Relaxed structures: Pbca PdSe2(001) on C2/c SrAl4O7(100)

3 cells of PdSe2(001) on 2 of SrAl4O7(100), with [100] along [001]; the film is strained by +1.8% and −4.2% in the plane and +2.9% along its normal. The learned potential PET-MAD placed the film on the substrate, for up to three pairs of terminations. DFT then relaxed up to 6 Å on each side of the interface, with the rest of the substrate held and the rest of the film rigid, and the same atoms of each slab alone.

The interface (48 Al, 84 O, 36 Pd, 72 Se and 12 Sr atoms), relaxed in r2SCAN+rVV10:
252
Lattice="5.5341 0 0 0 18.023 0 0 0 56" pbc="T T F"
O 3.358 8.813 7.299
O 3.358 17.824 7.299
Sr 4.38 6.594 7.588
Sr 4.38 15.605 7.588
O 5.155 2.238 8.267
O 3.278 4.504 8.26
O 5.155 11.249 8.267
O 3.278 13.515 8.26
Al 4.396 0.752 8.398
O 0.365 4.993 8.421
Al 4.396 9.763 8.398
O 0.365 14.004 8.421
Al 2.046 8.602 8.556
Al 2.046 17.614 8.556
Al 4.732 3.768 8.878
O 2.351 6.946 8.905
Al 4.732 12.779 8.878
O 2.351 15.957 8.905
Al 1.942 5.258 9.043
O 0.226 8.619 9.014
Al 1.942 14.27 9.043
O 0.226 17.631 9.014
O 2.951 0.815 9.473
O 2.951 9.826 9.473
O 4.585 3.908 10.714
O 4.585 12.92 10.714
O 1.818 4.798 10.755
O 1.818 13.81 10.755
Al 0.209 8.197 10.9
Al 0.209 17.208 10.9
Al 2.981 0.793 11.203
Al 2.981 9.805 11.203
O 5.219 6.613 11.373
O 5.219 15.625 11.373
O 4.569 0.251 11.649
Al 0.226 4.976 11.566
O 1.743 8.633 11.619
O 4.569 9.262 11.649
Al 0.226 13.987 11.566
O 1.743 17.645 11.619
Al 3.043 3.896 11.65
Al 3.043 12.907 11.65
O 2.549 2.282 11.917
O 2.549 11.293 11.917
Sr 0.548 1.714 13.14
O 0.548 4.277 13.14
O 3.315 4.734 13.14
Sr 3.315 7.298 13.14
Sr 0.548 10.725 13.14
O 0.548 13.289 13.14
O 3.315 13.746 13.14
Sr 3.315 16.309 13.14
O 2.1 0.35 14.626
O 4.867 8.661 14.626
O 2.1 9.362 14.626
O 4.867 17.673 14.626
O 4.215 2.335 14.705
Al 3.673 3.968 14.66
Al 0.906 5.043 14.66
O 1.448 6.676 14.705
O 4.215 11.347 14.705
Al 3.673 12.98 14.66
Al 0.906 14.055 14.66
O 1.448 15.688 14.705
Al 3.674 0.784 15.244
Al 0.907 8.228 15.244
Al 3.674 9.795 15.244
Al 0.907 17.239 15.244
O 2.083 4.002 15.518
O 4.85 5.009 15.518
O 2.083 13.014 15.518
O 4.85 14.021 15.518
O 3.581 0.504 17.011
O 0.814 8.508 17.011
O 3.581 9.515 17.011
O 0.814 17.519 17.011
Al 1.991 3.722 17.285
Al 4.758 5.29 17.285
Al 1.991 12.733 17.285
Al 4.758 14.301 17.285
O 1.449 2.171 17.824
O 4.216 6.841 17.824
O 1.449 11.182 17.824
O 4.216 15.852 17.824
Al 1.992 0.538 17.869
O 3.564 4.156 17.903
O 0.797 4.856 17.903
Al 4.759 8.474 17.869
Al 1.992 9.549 17.869
O 3.564 13.167 17.903
O 0.797 13.867 17.903
Al 4.759 17.485 17.869
O 5.116 0.229 19.389
Sr 5.116 2.792 19.389
Sr 2.349 6.22 19.389
O 2.349 8.783 19.389
O 5.116 9.24 19.389
Sr 5.116 11.803 19.389
Sr 2.349 15.231 19.389
O 2.349 17.794 19.389
O 3.128 2.213 20.631
O 3.122 11.234 20.608
Al 2.627 0.597 20.888
O 1.098 4.248 20.873
O 3.919 4.882 20.918
Al 2.645 9.615 20.876
O 1.086 13.267 20.871
O 3.91 13.9 20.917
Al 5.46 8.539 20.95
Al 5.441 17.56 20.968
O 0.451 6.897 21.135
O 0.44 15.917 21.132
Al 2.682 3.706 21.328
Al 2.672 12.721 21.311
Al 5.46 5.317 21.625
Al 5.45 14.339 21.62
O 1.088 0.593 21.841
O 3.879 8.727 21.773
O 1.098 9.604 21.81
O 3.853 17.723 21.792
O 2.68 12.688 23.041
O 2.694 3.695 23.061
O 5.42 4.862 23.492
Al 3.764 8.265 23.482
O 5.407 13.881 23.492
Al 3.734 17.248 23.506
O 3.329 6.59 23.619
Al 0.957 9.739 23.637
O 3.285 15.571 23.639
Al 0.955 0.718 23.688
Al 3.609 4.933 23.956
Al 3.591 13.914 23.951
Al 1.254 3.762 24.144
O 5.338 8.514 24.128
Al 1.232 12.753 24.111
O 5.323 17.501 24.118
O 2.442 9.069 24.244
O 2.421 0.007 24.312
O 0.545 2.247 24.346
O 0.486 11.255 24.266
Sr 1.374 6.992 25.044
Sr 1.322 15.947 25.077
O 2.309 4.726 25.225
O 2.294 13.656 25.226
Se 5.28 12.045 27.241
Se 3.675 2.961 27.344
Se 3.649 8.997 27.254
Se 5.306 0.001 27.398
Se 5.194 5.93 27.447
Se 3.704 15.038 27.435
Pd 0.298 9.747 28.007
Pd 3.054 6.745 28.149
Pd 3.091 12.728 28.054
Pd 3.122 0.728 28.177
Pd 0.302 3.686 28.188
Pd 0.325 15.757 28.254
Se 0.864 7.502 28.82
Se 2.505 10.46 28.761
Se 0.922 1.438 28.915
Se 2.517 4.419 28.867
Se 0.892 13.417 28.854
Se 2.544 16.484 28.948
Se 3.671 1.341 31.329
Se 5.281 4.343 31.326
Se 3.668 7.347 31.317
Se 5.281 10.349 31.318
Se 3.668 13.353 31.321
Se 5.28 16.355 31.327
Pd 0.322 0.605 32.082
Pd 3.094 3.611 32.087
Pd 0.322 6.612 32.082
Pd 3.094 9.618 32.087
Pd 0.322 12.62 32.082
Pd 3.094 15.626 32.087
Se 0.902 2.901 32.844
Se 2.514 5.908 32.843
Se 0.902 8.908 32.844
Se 2.514 11.915 32.843
Se 0.902 14.916 32.844
Se 2.514 17.923 32.843
Se 3.671 2.889 35.298
Se 5.287 5.893 35.297
Se 3.671 8.897 35.298
Se 5.287 11.9 35.297
Se 3.671 14.904 35.298
Se 5.287 17.908 35.297
Pd 3.095 0.594 36.059
Pd 0.329 3.6 36.061
Pd 3.095 6.602 36.059
Pd 0.329 9.608 36.061
Pd 3.095 12.609 36.059
Pd 0.329 15.616 36.061
Se 0.906 1.306 36.827
Se 2.518 4.307 36.83
Se 0.906 7.313 36.827
Se 2.518 10.315 36.83
Se 0.906 13.321 36.827
Se 2.518 16.322 36.83
Se 3.669 1.319 39.282
Se 5.282 4.321 39.284
Se 3.669 7.327 39.282
Se 5.282 10.329 39.284
Se 3.669 13.335 39.282
Se 5.282 16.337 39.284
Pd 0.322 0.605 40.051
Pd 3.094 3.611 40.056
Pd 0.322 6.612 40.051
Pd 3.094 9.618 40.056
Pd 0.322 12.62 40.051
Pd 3.094 15.626 40.056
Se 0.902 2.901 40.813
Se 2.514 5.908 40.812
Se 0.902 8.908 40.813
Se 2.514 11.915 40.812
Se 0.902 14.916 40.813
Se 2.514 17.923 40.812
Se 3.671 2.889 43.267
Se 5.287 5.893 43.266
Se 3.671 8.897 43.267
Se 5.287 11.9 43.266
Se 3.671 14.904 43.267
Se 5.287 17.908 43.266
Pd 3.095 0.594 44.028
Pd 0.329 3.6 44.03
Pd 3.095 6.602 44.028
Pd 0.329 9.608 44.03
Pd 3.095 12.609 44.028
Pd 0.329 15.616 44.03
Se 0.901 1.317 44.78
Se 2.522 4.32 44.779
Se 0.901 7.324 44.78
Se 2.522 10.328 44.779
Se 0.901 13.332 44.78
Se 2.522 16.335 44.779
Se 3.668 1.436 47.187
Se 5.29 4.436 47.185
Se 3.668 7.443 47.187
Se 5.29 10.444 47.185
Se 3.668 13.451 47.187
Se 5.29 16.451 47.185
Pd 0.348 0.726 47.883
Pd 3.073 3.732 47.885
Pd 0.348 6.734 47.883
Pd 3.073 9.74 47.885
Pd 0.348 12.741 47.883
Pd 3.073 15.748 47.885
Se 0.896 2.997 48.695
Se 2.527 6.004 48.693
Se 0.896 9.005 48.695
Se 2.527 12.012 48.693
Se 0.896 15.013 48.695
Se 2.527 18.02 48.693

The strained slab of Pbca PdSe2(001) alone (36 Pd and 72 Se atoms), relaxed in r2SCAN+rVV10:
108
Lattice="5.5341 0 0 0 18.023 0 0 0 34.56" pbc="T T F"
Se 3.677 2.955 6.604
Se 5.285 5.959 6.605
Se 3.677 8.963 6.604
Se 5.285 11.966 6.605
Se 3.677 14.97 6.605
Se 5.285 17.974 6.605
Pd 3.116 0.692 7.41
Pd 0.313 3.696 7.41
Pd 3.116 6.7 7.41
Pd 0.313 9.703 7.41
Pd 3.116 12.707 7.41
Pd 0.313 15.711 7.41
Se 0.904 1.409 8.114
Se 2.524 4.413 8.114
Se 0.904 7.417 8.114
Se 2.524 10.421 8.115
Se 0.904 13.424 8.114
Se 2.524 16.429 8.114
Se 3.674 1.324 10.548
Se 5.286 4.326 10.549
Se 3.674 7.332 10.548
Se 5.286 10.334 10.549
Se 3.674 13.34 10.548
Se 5.286 16.341 10.549
Pd 0.327 0.59 11.302
Pd 3.099 3.596 11.307
Pd 0.327 6.597 11.302
Pd 3.099 9.603 11.307
Pd 0.327 12.605 11.302
Pd 3.099 15.611 11.307
Se 0.907 2.886 12.064
Se 2.519 5.893 12.063
Se 0.907 8.893 12.064
Se 2.519 11.9 12.063
Se 0.907 14.901 12.064
Se 2.519 17.908 12.063
Se 3.676 2.874 14.518
Se 5.291 5.878 14.517
Se 3.676 8.882 14.518
Se 5.291 11.885 14.517
Se 3.676 14.889 14.518
Se 5.291 17.893 14.517
Pd 3.1 0.579 15.279
Pd 0.334 3.585 15.281
Pd 3.1 6.587 15.279
Pd 0.334 9.593 15.281
Pd 3.1 12.594 15.279
Pd 0.334 15.601 15.281
Se 0.911 1.29 16.047
Se 2.523 4.292 16.05
Se 0.911 7.298 16.047
Se 2.523 10.3 16.05
Se 0.911 13.306 16.047
Se 2.523 16.307 16.05
Se 3.674 1.305 18.503
Se 5.287 4.306 18.504
Se 3.674 7.312 18.503
Se 5.287 10.314 18.504
Se 3.674 13.32 18.503
Se 5.287 16.322 18.504
Pd 0.327 0.59 19.271
Pd 3.099 3.596 19.276
Pd 0.327 6.597 19.271
Pd 3.099 9.603 19.276
Pd 0.327 12.605 19.271
Pd 3.099 15.611 19.276
Se 0.907 2.886 20.033
Se 2.519 5.893 20.032
Se 0.907 8.893 20.033
Se 2.519 11.9 20.032
Se 0.907 14.901 20.033
Se 2.519 17.908 20.032
Se 3.676 2.874 22.487
Se 5.291 5.878 22.486
Se 3.676 8.882 22.487
Se 5.291 11.885 22.486
Se 3.676 14.889 22.487
Se 5.291 17.893 22.486
Pd 3.1 0.579 23.248
Pd 0.334 3.585 23.25
Pd 3.1 6.587 23.248
Pd 0.334 9.593 23.25
Pd 3.1 12.594 23.248
Pd 0.334 15.601 23.25
Se 0.906 1.302 24
Se 2.527 4.305 24
Se 0.906 7.309 24
Se 2.527 10.312 24
Se 0.906 13.317 24
Se 2.527 16.32 24
Se 3.672 1.421 26.407
Se 5.295 4.421 26.405
Se 3.672 7.428 26.407
Se 5.295 10.429 26.405
Se 3.672 13.436 26.407
Se 5.295 16.436 26.405
Pd 0.353 0.711 27.103
Pd 3.078 3.718 27.105
Pd 0.353 6.719 27.103
Pd 3.078 9.725 27.105
Pd 0.353 12.726 27.103
Pd 3.078 15.733 27.105
Se 0.901 2.982 27.915
Se 2.532 5.989 27.913
Se 0.901 8.99 27.915
Se 2.532 11.997 27.913
Se 0.901 14.998 27.915
Se 2.532 18.005 27.913
